Relaxed structures: Fd-3m LuRh2(111) on P-6m2 LiPd(10-10)

5 cells of LuRh2(111) on 10 of LiPd(10-10), with [1-21] along [1-21-6]; the film is strained by +0.2% and −3.8% in the plane and +1.7% along its normal. The learned potential PET-MAD placed the film on the substrate, for up to three pairs of terminations. DFT then relaxed up to 6 Å on each side of the interface, with the rest of the substrate held and the rest of the film rigid, and the same atoms of each slab alone.

The interface (50 Li, 30 Lu, 50 Pd and 60 Rh atoms), relaxed in r2SCAN+rVV10:
190
Lattice="2.7602 8.2549 0 -11.0409 8.2549 0 0 0 38.4" pbc="T T F"
Li -2.768 4.125 7.535
Li -0.007 4.125 7.535
Li -8.288 8.252 7.535
Li -5.528 8.252 7.535
Li -2.768 8.252 7.535
Li -0.007 8.252 7.535
Li 2.753 8.252 7.535
Li -8.288 12.38 7.535
Li -5.528 12.38 7.535
Li -2.768 12.38 7.535
Pd -1.387 2.061 8.491
Pd -6.907 6.188 8.491
Pd -4.147 6.188 8.491
Pd -1.387 6.188 8.491
Pd 1.373 6.188 8.491
Pd -9.668 10.316 8.491
Pd -6.907 10.316 8.491
Pd -4.147 10.316 8.491
Pd -1.387 10.316 8.491
Pd -6.907 14.443 8.491
Li -4.136 4.127 10.012
Li -1.376 4.127 10.012
Li -9.657 8.254 10.012
Li -6.896 8.254 10.012
Li -4.136 8.254 10.012
Li -1.376 8.254 10.012
Li 1.384 8.254 10.012
Li -9.657 12.382 10.012
Li -6.896 12.382 10.012
Li -4.136 12.382 10.012
Pd 0 2.063 10.85
Pd -5.521 6.19 10.85
Pd -2.761 6.19 10.85
Pd 0 6.19 10.85
Pd -8.281 10.317 10.85
Pd -5.521 10.317 10.85
Pd -2.761 10.317 10.85
Pd 0 10.317 10.85
Pd -8.281 14.445 10.85
Pd -5.521 14.445 10.85
Li 0 0 12.422
Li -5.52 4.127 12.422
Li -2.76 4.127 12.422
Li 0 4.127 12.422
Li -8.281 8.255 12.422
Li -5.52 8.255 12.422
Li -2.76 8.255 12.422
Li 0 8.255 12.422
Li -8.281 12.382 12.422
Li -5.52 12.382 12.422
Pd -1.357 2.043 13.244
Pd -6.923 6.229 13.217
Pd -4.163 6.214 13.228
Pd -1.414 6.176 13.226
Pd -4.117 10.321 13.226
Pd -1.347 10.329 13.209
Pd -6.936 14.427 13.242
Pd 1.351 6.183 13.252
Pd -9.624 10.312 13.255
Pd -6.88 10.332 13.293
Li -4.093 4.175 14.741
Li -1.343 8.266 14.747
Li -4.067 12.444 14.681
Li -1.376 4.08 14.787
Li -9.669 8.249 14.777
Li -4.207 8.303 14.843
Li 1.358 8.2 14.905
Li -6.888 8.323 14.937
Li -9.659 12.33 14.866
Li -6.906 12.384 14.991
Pd 0.055 1.96 15.61
Pd -2.819 6.206 15.614
Pd -0.106 6.156 15.602
Pd -8.334 6.292 15.57
Pd -5.579 6.25 15.605
Pd 0.034 10.289 15.63
Pd -5.417 10.435 15.635
Pd -2.662 10.473 15.56
Pd -8.347 14.354 15.645
Pd -8.22 10.302 15.762
Li -2.703 8.408 16.885
Li -4.971 12.654 16.921
Li -0.16 3.889 17.195
Li -2.795 4.08 17.151
Li -8.259 16.214 17.215
Li -5.137 4.326 17.252
Li -8.553 8.21 17.282
Li -8.534 12.258 17.406
Li -0.116 8.009 17.467
Li -5.601 8.766 17.581
Pd -1.332 1.648 17.93
Pd 1.057 5.827 17.946
Pd -4.246 6.646 17.922
Pd -3.824 10.618 17.943
Pd -6.903 6.594 17.989
Pd -6.858 14.021 18.015
Pd -9.776 10.207 18.108
Pd -6.499 11.171 18.078
Pd -1.611 6.013 18.174
Pd -1.233 10.247 18.165
Lu -2.752 8.241 19.701
Lu -3.96 12.919 19.73
Lu -1.664 3.436 19.803
Lu -7.774 9.696 19.814
Lu -8.691 15.017 19.874
Rh 1.306 3.927 20.04
Rh -3.665 5.321 20.077
Rh -8.617 7.104 20.101
Rh 0.188 8.803 20.092
Rh -4.973 10.227 20.186
Lu -5.684 7.509 20.728
Lu 0.351 1.265 20.841
Lu -0.608 6.139 20.808
Lu -6.901 12.588 20.769
Lu -1.802 10.955 20.863
Rh -3.208 6.849 22.208
Rh -2.106 1.934 22.294
Rh -0.158 3.615 22.323
Rh -5.138 5.165 22.314
Rh -7.635 6 22.276
Rh -8.179 8.484 22.35
Rh -1.267 8.521 22.345
Rh -3.784 9.307 22.335
Rh -8.735 10.988 22.296
Rh -4.338 11.767 22.273
Rh -9.258 13.48 22.322
Rh -2.658 4.411 22.388
Rh 1.222 7.729 22.358
Rh -7.324 15.128 22.365
Rh -6.244 10.122 22.452
Lu -0.734 6.031 23.99
Lu -5.702 7.65 23.956
Lu -10.676 9.33 24.002
Lu -1.837 10.969 24.008
Lu -6.799 12.625 23.974
Rh -1.622 3.275 24.477
Rh -2.763 8.2 24.459
Rh -7.788 9.901 24.492
Rh -3.876 13.176 24.451
Rh -8.829 14.841 24.487
Lu -3.671 5.489 25.057
Lu -8.64 7.14 25.057
Lu 0.193 8.791 25.057
Lu -4.776 10.442 25.057
Lu -9.744 12.093 25.057
Rh -0.637 2.194 26.654
Rh -3.103 3.025 26.665
Rh -1.176 4.66 26.669
Rh -6.144 6.311 26.669
Rh 0.762 6.327 26.665
Rh -1.741 7.147 26.654
Rh -4.207 7.978 26.665
Rh -6.71 8.798 26.654
Rh -9.175 9.629 26.665
Rh -2.28 9.613 26.669
Rh -7.248 11.264 26.669
Rh -2.845 12.1 26.654
Rh -5.311 12.931 26.665
Rh -7.814 13.751 26.654
Rh -8.352 16.217 26.669
Lu -3.662 5.511 28.334
Lu -8.63 7.162 28.334
Lu 0.203 8.813 28.334
Lu -4.766 10.464 28.334
Lu -9.734 12.115 28.334
Rh -0.715 6.074 28.781
Rh -5.684 7.724 28.781
Rh -10.652 9.375 28.781
Rh -1.82 11.026 28.781
Rh -6.788 12.677 28.781
Lu -1.631 3.332 29.631
Lu -6.599 4.983 29.631
Lu -2.735 8.285 29.631
Lu -7.703 9.936 29.631
Lu -8.807 14.889 29.631
Rh -1.094 0.857 30.866
Rh -4.11 4.163 30.878
Rh 0.312 4.973 30.867
Rh -2.198 5.81 30.866
Rh -4.656 6.624 30.867
Rh -7.166 7.461 30.866
Rh -0.245 7.465 30.878
Rh -9.625 8.275 30.867
Rh -5.214 9.116 30.878
Rh -0.792 9.926 30.867
Rh -10.182 10.767 30.878
Rh -3.302 10.763 30.866
Rh -5.76 11.577 30.867
Rh -8.27 12.414 30.866
Rh -6.318 14.069 30.878

The strained slab of Fd-3m LuRh2(111) alone (30 Lu and 60 Rh atoms), relaxed in r2SCAN+rVV10:
90
Lattice="2.7602 8.2549 0 -11.0409 8.2549 0 0 0 25.6" pbc="T T F"
Lu -1.675 3.237 7.174
Lu -2.779 8.19 7.174
Lu -7.748 9.841 7.174
Lu -3.884 13.143 7.174
Lu -8.852 14.794 7.174
Rh 1.255 3.768 7.58
Rh -3.713 5.42 7.58
Rh -8.681 7.07 7.58
Rh 0.152 8.721 7.58
Rh -4.816 10.373 7.58
Lu -0.73 6.054 8.403
Lu -5.698 7.705 8.403
Lu -10.667 9.355 8.403
Lu -1.834 11.007 8.403
Lu -6.802 12.658 8.403
Rh -2.094 1.96 9.703
Rh -3.198 6.913 9.703
Rh -8.166 8.564 9.703
Rh -4.302 11.866 9.704
Rh -9.27 13.517 9.703
Rh -2.664 4.438 9.841
Rh -7.633 6.089 9.841
Rh 1.2 7.74 9.841
Rh -3.768 9.391 9.841
Rh -8.737 11.042 9.841
Rh -0.151 3.608 9.854
Rh -5.119 5.259 9.854
Rh -1.255 8.561 9.855
Rh -6.224 10.212 9.854
Rh -7.328 15.165 9.854
Lu -0.732 6.044 11.529
Lu -5.7 7.695 11.529
Lu -10.669 9.346 11.529
Lu -1.836 10.997 11.529
Lu -6.805 12.648 11.529
Rh -1.662 3.279 11.954
Rh -2.766 8.232 11.954
Rh -7.734 9.883 11.954
Rh -3.87 13.185 11.954
Rh -8.838 14.836 11.954
Lu -3.671 5.505 12.544
Lu -8.64 7.156 12.544
Lu 0.193 8.807 12.544
Lu -4.776 10.458 12.544
Lu -9.744 12.109 12.544
Rh -0.637 2.21 14.141
Rh -1.741 7.163 14.141
Rh -6.71 8.814 14.141
Rh -2.845 12.116 14.141
Rh -7.814 13.767 14.141
Rh -3.103 3.041 14.152
Rh -1.176 4.677 14.157
Rh -6.144 6.328 14.157
Rh 0.762 6.343 14.152
Rh -4.207 7.994 14.152
Rh -9.175 9.645 14.152
Rh -2.28 9.63 14.157
Rh -7.248 11.281 14.157
Rh -5.311 12.947 14.152
Rh -8.352 16.233 14.157
Lu -3.662 5.527 15.821
Lu -8.63 7.178 15.821
Lu 0.203 8.829 15.821
Lu -4.766 10.48 15.821
Lu -9.734 12.131 15.821
Rh -0.715 6.09 16.269
Rh -5.684 7.741 16.269
Rh -10.652 9.392 16.269
Rh -1.82 11.043 16.269
Rh -6.788 12.694 16.269
Lu -1.631 3.349 17.118
Lu -6.599 5 17.118
Lu -2.735 8.302 17.118
Lu -7.703 9.953 17.118
Lu -8.807 14.906 17.118
Rh -1.094 0.874 18.354
Rh -4.11 4.179 18.365
Rh 0.312 4.99 18.354
Rh -2.198 5.827 18.354
Rh -4.656 6.641 18.354
Rh -7.166 7.478 18.354
Rh -0.245 7.481 18.365
Rh -9.625 8.291 18.354
Rh -5.214 9.132 18.365
Rh -0.792 9.942 18.354
Rh -10.182 10.783 18.365
Rh -3.302 10.78 18.354
Rh -5.76 11.594 18.354
Rh -8.27 12.431 18.354
Rh -6.318 14.085 18.365

The interface (50 Li, 30 Lu, 50 Pd and 60 Rh atoms), relaxed in r2SCAN+rVV10:
190
Lattice="2.7602 8.2549 0 -11.0409 8.2549 0 0 0 38.4" pbc="T T F"
Li -2.768 4.125 7.386
Li -0.007 4.125 7.386
Li -8.288 8.252 7.386
Li -5.528 8.252 7.386
Li -2.768 8.252 7.386
Li -0.007 8.252 7.386
Li 2.753 8.252 7.386
Li -8.288 12.38 7.386
Li -5.528 12.38 7.386
Li -2.768 12.38 7.386
Pd -1.387 2.061 8.342
Pd -6.907 6.188 8.342
Pd -4.147 6.188 8.342
Pd -1.387 6.188 8.342
Pd 1.373 6.188 8.342
Pd -9.668 10.316 8.342
Pd -6.907 10.316 8.342
Pd -4.147 10.316 8.342
Pd -1.387 10.316 8.342
Pd -6.907 14.443 8.342
Li -4.136 4.127 9.863
Li -1.376 4.127 9.863
Li -9.657 8.254 9.863
Li -6.896 8.254 9.863
Li -4.136 8.254 9.863
Li -1.376 8.254 9.863
Li 1.384 8.254 9.863
Li -9.657 12.382 9.863
Li -6.896 12.382 9.863
Li -4.136 12.382 9.863
Pd 0 2.063 10.701
Pd -5.521 6.19 10.701
Pd -2.761 6.19 10.701
Pd 0 6.19 10.701
Pd -8.281 10.317 10.701
Pd -5.521 10.317 10.701
Pd -2.761 10.317 10.701
Pd 0 10.317 10.701
Pd -8.281 14.445 10.701
Pd -5.521 14.445 10.701
Li 0 0 12.273
Li -5.52 4.127 12.273
Li -2.76 4.127 12.273
Li 0 4.127 12.273
Li -8.281 8.255 12.273
Li -5.52 8.255 12.273
Li -2.76 8.255 12.273
Li 0 8.255 12.273
Li -8.281 12.382 12.273
Li -5.52 12.382 12.273
Pd 1.362 6.199 13.039
Pd -9.668 10.316 13.029
Pd -6.883 10.321 13.041
Pd -6.905 14.44 13.027
Pd -1.392 2.062 13.087
Pd -6.889 6.187 13.054
Pd -4.134 6.208 13.069
Pd -1.39 6.188 13.06
Pd -4.11 10.322 13.095
Pd -1.376 10.322 13.08
Li 1.355 4.132 14.735
Li -4.167 4.15 14.706
Li -9.701 8.248 14.717
Li -1.382 8.275 14.732
Li -1.363 4.128 14.806
Li -6.838 8.258 14.809
Li 1.388 8.278 14.839
Li -6.852 12.392 14.773
Li -4.133 8.282 14.9
Li -4.148 12.384 14.884
Pd -8.29 6.224 15.332
Pd -8.275 10.324 15.318
Pd -8.308 14.432 15.327
Pd 0.032 2.06 15.384
Pd -5.503 6.182 15.407
Pd -2.752 6.208 15.422
Pd -0.018 6.23 15.392
Pd -5.512 10.336 15.386
Pd -2.782 2.104 15.458
Pd -2.703 10.345 15.491
Li -8.397 8.289 17.048
Li -2.898 4.183 17.127
Li -8.192 12.376 17.113
Li 0.084 8.459 17.292
Li 0.098 4.277 17.4
Li -2.598 8.284 17.379
Li -2.882 12.399 17.44
Pd -1.3 2.346 17.639
Pd -6.977 6.301 17.601
Pd 1.401 6.298 17.621
Pd -6.923 10.198 17.619
Pd -6.933 14.454 17.568
Pd -4.147 6.185 17.74
Pd -4.173 10.244 17.676
Pd -9.588 10.438 17.658
Pd -1.325 6.218 17.762
Li -5.474 8.193 17.772
Li 0.047 0.164 17.851
Pd -1.357 10.456 18.216
Li -5.655 12.343 18.205
Rh -7.631 8.16 19.582
Rh -2.134 3.974 19.652
Rh -0.756 8.06 19.741
Rh -8.668 13.078 19.663
Rh 0.35 3.103 19.846
Rh -4.591 4.782 19.93
Rh -3.244 8.954 19.861
Rh -5.691 9.837 19.922
Rh -3.753 11.441 19.946
Rh -1.667 1.455 20.036
Rh -2.702 6.432 20.005
Rh 1.74 7.309 19.991
Rh -8.201 10.648 19.956
Rh -7.123 5.661 20.059
Rh -6.745 14.761 20.072
Lu -0.167 5.589 20.941
Lu -5.201 7.323 21.105
Lu -10.111 8.966 21.17
Lu -1.282 10.579 21.157
Lu -6.282 12.237 21.315
Rh -1.14 2.967 21.984
Rh -2.177 7.893 21.989
Rh -7.195 9.454 21.981
Rh -8.316 14.39 22.015
Rh -6.019 4.558 22.06
Lu -3.094 5.125 22.485
Lu -8.082 6.785 22.544
Lu 0.718 8.362 22.521
Lu -4.2 10.047 22.5
Lu -9.253 11.728 22.495
Rh -0.085 1.801 24.071
Rh -2.576 2.631 24.131
Rh -0.64 4.306 24.14
Rh -1.179 6.754 24.131
Rh -3.684 7.592 24.082
Rh -6.144 8.393 24.119
Rh -8.652 9.24 24.144
Rh -6.701 10.89 24.086
Rh -4.78 12.536 24.138
Rh -7.254 13.348 24.138
Rh -7.82 15.854 24.085
Rh -5.58 5.935 24.176
Rh 1.288 5.918 24.164
Rh -1.725 9.244 24.157
Rh -2.28 11.696 24.152
Lu -3.121 5.09 25.725
Lu -8.09 6.741 25.725
Lu 0.743 8.392 25.725
Lu -4.226 10.043 25.725
Lu -9.194 11.694 25.725
Rh -0.167 5.679 26.303
Rh -5.136 7.33 26.303
Rh -10.104 8.981 26.303
Rh -1.271 10.632 26.303
Rh -6.24 12.283 26.303
Lu -1.088 2.908 26.748
Lu -6.056 4.559 26.748
Lu -2.192 7.861 26.748
Lu -7.16 9.512 26.748
Lu -8.264 14.465 26.748
Rh 0.851 4.511 28.398
Rh -1.657 5.361 28.423
Rh -4.117 6.162 28.398
Rh -6.626 7.012 28.423
Rh -9.085 7.813 28.398
Rh 2.207 8.663 28.423
Rh -0.253 9.464 28.398
Rh -2.762 10.314 28.423
Rh -5.221 11.115 28.398
Rh -7.73 11.965 28.423
Rh -3.561 3.702 28.531
Rh 0.303 7.004 28.531
Rh -4.665 8.655 28.531
Rh -9.634 10.306 28.531
Rh -5.769 13.608 28.531
Lu -1.086 2.885 29.867
Lu -6.054 4.536 29.867
Lu -2.19 7.838 29.867
Lu -7.159 9.489 29.867
Lu -8.263 14.442 29.867
Rh -3.102 5.169 30.668
Rh -8.071 6.82 30.668
Rh 0.762 8.471 30.668
Rh -4.206 10.122 30.668
Rh -9.175 11.773 30.668
Lu -0.15 5.7 31.032
Lu -5.118 7.351 31.032
Lu -10.087 9.002 31.032
Lu -1.254 10.653 31.032
Lu -6.222 12.304 31.032

The strained slab of Fd-3m LuRh2(111) alone (30 Lu and 60 Rh atoms), relaxed in r2SCAN+rVV10:
90
Lattice="2.7602 8.2549 0 -11.0409 8.2549 0 0 0 25.6" pbc="T T F"
Rh -1.556 1.529 7.238
Rh -2.113 4.014 7.248
Rh -7.083 5.665 7.249
Rh -2.662 6.483 7.239
Rh 1.75 7.316 7.247
Rh -7.631 8.135 7.235
Rh -3.217 8.968 7.248
Rh -8.186 10.619 7.248
Rh -3.767 11.437 7.235
Rh -8.734 13.088 7.235
Rh 0.394 3.189 7.267
Rh -4.575 4.839 7.265
Rh -0.711 8.142 7.266
Rh -5.679 9.793 7.266
Rh -6.782 14.745 7.268
Lu -0.177 5.662 8.482
Lu -5.146 7.312 8.481
Lu -10.114 8.963 8.482
Lu -1.282 10.615 8.481
Lu -6.251 12.265 8.484
Rh -1.091 2.93 9.361
Rh -6.059 4.58 9.36
Rh -2.195 7.883 9.361
Rh -7.164 9.533 9.36
Rh -8.268 14.485 9.36
Lu -3.111 5.127 9.796
Lu -8.079 6.778 9.796
Lu 0.753 8.429 9.796
Lu -4.214 10.079 9.796
Lu -9.184 11.731 9.796
Rh -0.061 1.815 11.449
Rh -1.165 6.768 11.449
Rh -6.133 8.419 11.449
Rh -2.269 11.721 11.449
Rh -7.237 13.372 11.449
Rh -2.576 2.652 11.46
Rh -0.623 4.318 11.477
Rh -5.591 5.969 11.476
Rh 1.289 5.954 11.461
Rh -3.68 7.605 11.46
Rh -8.648 9.256 11.46
Rh -1.727 9.271 11.477
Rh -6.695 10.922 11.475
Rh -4.784 12.558 11.46
Rh -7.8 15.875 11.475
Lu -3.111 5.123 13.061
Lu -8.08 6.774 13.061
Lu 0.753 8.425 13.061
Lu -4.215 10.076 13.061
Lu -9.184 11.727 13.061
Rh -0.157 5.712 13.638
Rh -5.125 7.363 13.638
Rh -10.094 9.014 13.638
Rh -1.261 10.665 13.638
Rh -6.23 12.316 13.638
Lu -1.077 2.941 14.084
Lu -6.046 4.592 14.084
Lu -2.182 7.894 14.084
Lu -7.15 9.545 14.084
Lu -8.254 14.498 14.084
Rh 0.862 4.544 15.733
Rh -4.107 6.195 15.733
Rh -9.075 7.846 15.733
Rh -0.242 9.497 15.733
Rh -5.211 11.148 15.733
Rh -0.543 0.441 15.759
Rh -1.647 5.394 15.759
Rh -6.616 7.045 15.759
Rh -2.751 10.347 15.759
Rh -7.72 11.998 15.759
Rh -3.551 3.735 15.866
Rh 0.314 7.037 15.866
Rh -4.655 8.688 15.866
Rh -9.623 10.339 15.866
Rh -5.759 13.641 15.866
Lu -1.076 2.918 17.203
Lu -6.044 4.569 17.203
Lu -2.18 7.871 17.203
Lu -7.148 9.522 17.203
Lu -8.252 14.475 17.203
Rh -3.092 5.202 18.004
Rh -8.06 6.853 18.004
Rh 0.772 8.504 18.004
Rh -4.196 10.155 18.004
Rh -9.164 11.806 18.004
Lu -0.139 5.734 18.368
Lu -5.108 7.385 18.368
Lu -10.076 9.036 18.368
Lu -1.244 10.687 18.368
Lu -6.212 12.338 18.368

The interface (50 Li, 30 Lu, 50 Pd and 60 Rh atoms), relaxed in r2SCAN+rVV10:
190
Lattice="2.7602 8.2549 0 -11.0409 8.2549 0 0 0 38.4" pbc="T T F"
Li -2.768 4.125 7.148
Li -0.007 4.125 7.148
Li -8.288 8.252 7.148
Li -5.528 8.252 7.148
Li -2.768 8.252 7.148
Li -0.007 8.252 7.148
Li 2.753 8.252 7.148
Li -8.288 12.38 7.148
Li -5.528 12.38 7.148
Li -2.768 12.38 7.148
Pd -1.387 2.061 8.104
Pd -6.907 6.188 8.104
Pd -4.147 6.188 8.104
Pd -1.387 6.188 8.104
Pd 1.373 6.188 8.104
Pd -9.668 10.316 8.104
Pd -6.907 10.316 8.104
Pd -4.147 10.316 8.104
Pd -1.387 10.316 8.104
Pd -6.907 14.443 8.104
Li -4.136 4.127 9.625
Li -1.376 4.127 9.625
Li -9.657 8.254 9.625
Li -6.896 8.254 9.625
Li -4.136 8.254 9.625
Li -1.376 8.254 9.625
Li 1.384 8.254 9.625
Li -9.657 12.382 9.625
Li -6.896 12.382 9.625
Li -4.136 12.382 9.625
Pd 0 2.063 10.463
Pd -5.521 6.19 10.463
Pd -2.761 6.19 10.463
Pd 0 6.19 10.463
Pd -8.281 10.317 10.463
Pd -5.521 10.317 10.463
Pd -2.761 10.317 10.463
Pd 0 10.317 10.463
Pd -8.281 14.445 10.463
Pd -5.521 14.445 10.463
Li 0 0 12.035
Li -5.52 4.127 12.035
Li -2.76 4.127 12.035
Li 0 4.127 12.035
Li -8.281 8.255 12.035
Li -5.52 8.255 12.035
Li -2.76 8.255 12.035
Li 0 8.255 12.035
Li -8.281 12.382 12.035
Li -5.52 12.382 12.035
Pd -1.321 2.068 12.777
Pd -6.97 6.198 12.842
Pd -4.165 6.204 12.849
Pd -1.37 6.237 12.791
Pd -4.175 10.299 12.835
Pd -1.405 10.335 12.803
Pd -9.652 10.345 12.929
Pd -6.886 10.312 12.877
Pd -6.951 14.402 12.938
Pd 1.338 6.171 13.018
Li -1.123 4.266 14.224
Li -4.284 12.315 14.274
Li -9.526 8.163 14.402
Li -6.77 8.309 14.384
Li -4.093 8.272 14.383
Li -1.21 8.279 14.376
Li 1.536 8.296 14.41
Li -6.919 12.309 14.393
Li -4.143 4.207 14.636
Li -9.601 12.447 14.814
Pd -2.66 2.232 14.978
Pd -5.674 6.177 15.142
Pd -2.638 6.298 15.116
Pd -2.81 10.28 15.143
Pd -8.244 10.215 15.25
Pd 0.027 2.231 15.362
Pd -5.597 14.2 15.445
Pd -8.309 14.492 15.459
Pd 0.036 6.33 15.681
Pd -5.52 10.354 15.671
Li -1.696 4.223 16.466
Li -3.639 12.28 16.532
Li -7.893 8.02 16.621
Li -5.178 8.074 16.647
Li -10.728 8.487 16.622
Li 0.293 8.764 16.591
Li -2.435 8.294 16.667
Li -7.475 12.151 16.79
Pd -4.096 5.546 17.107
Pd -1.242 11.022 17.109
Pd -9.156 10.601 17.715
Pd -7.097 14.335 17.883
Pd -0.838 2.268 18.088
Pd -7.035 6.041 18.059
Pd -1.386 6.67 18.104
Pd -3.691 9.868 18.072
Pd 1.454 7.422 18.19
Pd -6.603 9.392 18.224
Lu 0.646 4.83 18.455
Li -2.547 4.31 18.606
Li -5.288 4.06 18.736
Lu -5.478 11.79 18.888
Lu -9.409 8.39 19.12
Lu -4.461 6.929 19.171
Lu -0.643 9.677 19.164
Rh -8.037 12.416 19.726
Rh -7.081 7.6 20.44
Rh -0.768 0.759 20.501
Rh -0.009 7.374 20.548
Rh -9.991 10.868 20.481
Rh -6.092 14.022 20.53
Rh -1.502 3.243 20.642
Rh -1.995 5.768 20.579
Rh -2.555 8.321 20.648
Rh -5.059 9.221 20.561
Rh -3.107 10.813 20.608
Rh -8.594 14.777 20.555
Rh -6.34 5.162 20.721
Rh -7.541 10.151 20.745
Rh -3.868 4.139 20.797
Lu 0.513 4.921 21.943
Lu -5.563 11.591 22.145
Lu -9.427 8.24 22.212
Lu -4.437 6.637 22.257
Lu -0.559 9.863 22.258
Rh -7.569 13.691 22.643
Rh -0.375 2.141 22.686
Rh -1.485 7.143 22.708
Rh -6.476 8.796 22.709
Rh -2.647 12.112 22.763
Lu -2.375 4.408 23.323
Lu -7.392 6.077 23.292
Lu 1.453 7.636 23.268
Lu -3.538 9.396 23.28
Lu -8.513 11.034 23.296
Rh -1.863 1.908 24.865
Rh 0.071 3.557 24.863
Rh -4.898 5.208 24.863
Rh -0.485 6.033 24.858
Rh -2.967 6.861 24.865
Rh -5.453 7.684 24.858
Rh -7.936 8.512 24.865
Rh -1.033 8.51 24.863
Rh -10.422 9.335 24.858
Rh -6.002 10.161 24.863
Rh -1.589 10.986 24.858
Rh -4.071 11.814 24.865
Rh -6.557 12.637 24.858
Rh -9.04 13.465 24.865
Rh -7.106 15.114 24.863
Lu -2.413 4.387 26.503
Lu -7.381 6.038 26.503
Lu 1.451 7.689 26.503
Lu -3.517 9.34 26.503
Lu -8.485 10.991 26.503
Rh 0.536 4.958 27.024
Rh -4.433 6.609 27.024
Rh -9.401 8.26 27.024
Rh -0.568 9.911 27.024
Rh -5.537 11.562 27.024
Lu -0.377 2.216 27.593
Lu -1.481 7.169 27.593
Lu -6.449 8.82 27.593
Lu -2.585 12.121 27.593
Lu -7.553 13.773 27.593
Rh -2.859 3.037 29.201
Rh -0.936 4.698 29.175
Rh -3.406 5.519 29.171
Rh -5.904 6.349 29.175
Rh 1.005 6.338 29.201
Rh -8.375 7.17 29.171
Rh -3.963 7.989 29.201
Rh 0.458 8.821 29.171
Rh -8.931 9.641 29.201
Rh -2.04 9.65 29.175
Rh -4.511 10.472 29.171
Rh -7.008 11.302 29.175
Rh -9.479 12.123 29.171
Rh -5.067 12.942 29.201
Rh -8.112 16.254 29.175
Lu -0.37 2.232 30.8
Lu -1.474 7.185 30.8
Lu -6.443 8.836 30.8
Lu -2.579 12.138 30.8
Lu -7.547 13.789 30.8
Rh -2.391 4.446 31.29
Rh -7.359 6.097 31.29
Rh 1.473 7.748 31.29
Rh -3.495 9.399 31.29
Rh -8.463 11.05 31.29

The strained slab of Fd-3m LuRh2(111) alone (30 Lu and 60 Rh atoms), relaxed in r2SCAN+rVV10:
90
Lattice="2.7602 8.2549 0 -11.0409 8.2549 0 0 0 25.6" pbc="T T F"
Lu 0.614 5.048 6.776
Lu -4.346 6.699 6.775
Lu -9.326 8.353 6.777
Lu -0.487 10.002 6.776
Lu -5.455 11.654 6.778
Rh -0.663 0.909 7.961
Rh -1.767 5.864 7.953
Rh -6.73 7.514 7.953
Rh -2.87 10.817 7.96
Rh -7.834 12.464 7.963
Rh -1.481 3.364 8.229
Rh -3.84 4.381 8.245
Rh -6.449 5.016 8.231
Rh 0.023 7.683 8.242
Rh -2.585 8.318 8.23
Rh -4.944 9.335 8.244
Rh -7.555 9.964 8.229
Rh -9.913 10.986 8.241
Rh -6.048 14.289 8.243
Rh -8.659 14.917 8.227
Lu 0.514 5.015 9.837
Lu -4.454 6.666 9.838
Lu -9.421 8.316 9.838
Lu -0.591 9.967 9.837
Lu -5.558 11.618 9.839
Rh -0.406 2.23 10.27
Rh -1.511 7.181 10.27
Rh -6.48 8.831 10.269
Rh -2.615 12.135 10.271
Rh -7.584 13.787 10.27
Lu -2.422 4.473 10.884
Lu -7.39 6.124 10.883
Lu 1.444 7.776 10.883
Lu -3.526 9.427 10.884
Lu -8.494 11.078 10.884
Rh -1.874 1.956 12.445
Rh 0.06 3.605 12.443
Rh -4.908 5.256 12.443
Rh -0.495 6.081 12.438
Rh -2.978 6.909 12.445
Rh -5.464 7.732 12.438
Rh -7.946 8.56 12.445
Rh -1.044 8.558 12.443
Rh -10.432 9.383 12.438
Rh -6.012 10.209 12.443
Rh -1.599 11.034 12.438
Rh -4.082 11.862 12.445
Rh -6.568 12.684 12.438
Rh -9.05 13.513 12.445
Rh -7.116 15.162 12.443
Lu -2.424 4.435 14.083
Lu -7.392 6.085 14.083
Lu 1.441 7.736 14.083
Lu -3.528 9.387 14.083
Lu -8.496 11.039 14.083
Rh 0.525 5.006 14.604
Rh -4.443 6.657 14.604
Rh -9.412 8.308 14.604
Rh -0.579 9.959 14.604
Rh -5.547 11.61 14.604
Lu -0.387 2.263 15.172
Lu -1.491 7.216 15.172
Lu -6.46 8.867 15.172
Lu -2.595 12.169 15.172
Lu -7.564 13.82 15.172
Rh -2.87 3.084 16.781
Rh -0.946 4.745 16.755
Rh -3.417 5.567 16.751
Rh -5.915 6.396 16.755
Rh 0.995 6.386 16.781
Rh -8.386 7.218 16.751
Rh -3.974 8.037 16.781
Rh 0.447 8.869 16.751
Rh -8.942 9.688 16.781
Rh -2.05 9.698 16.755
Rh -4.521 10.52 16.751
Rh -7.019 11.349 16.755
Rh -9.489 12.171 16.751
Rh -5.078 12.99 16.781
Rh -8.123 16.302 16.755
Lu -0.381 2.28 18.38
Lu -1.485 7.233 18.38
Lu -6.454 8.884 18.38
Lu -2.589 12.186 18.38
Lu -7.558 13.837 18.38
Rh -2.402 4.494 18.87
Rh -7.37 6.145 18.87
Rh 1.463 7.796 18.87
Rh -3.506 9.447 18.87
Rh -8.474 11.098 18.87
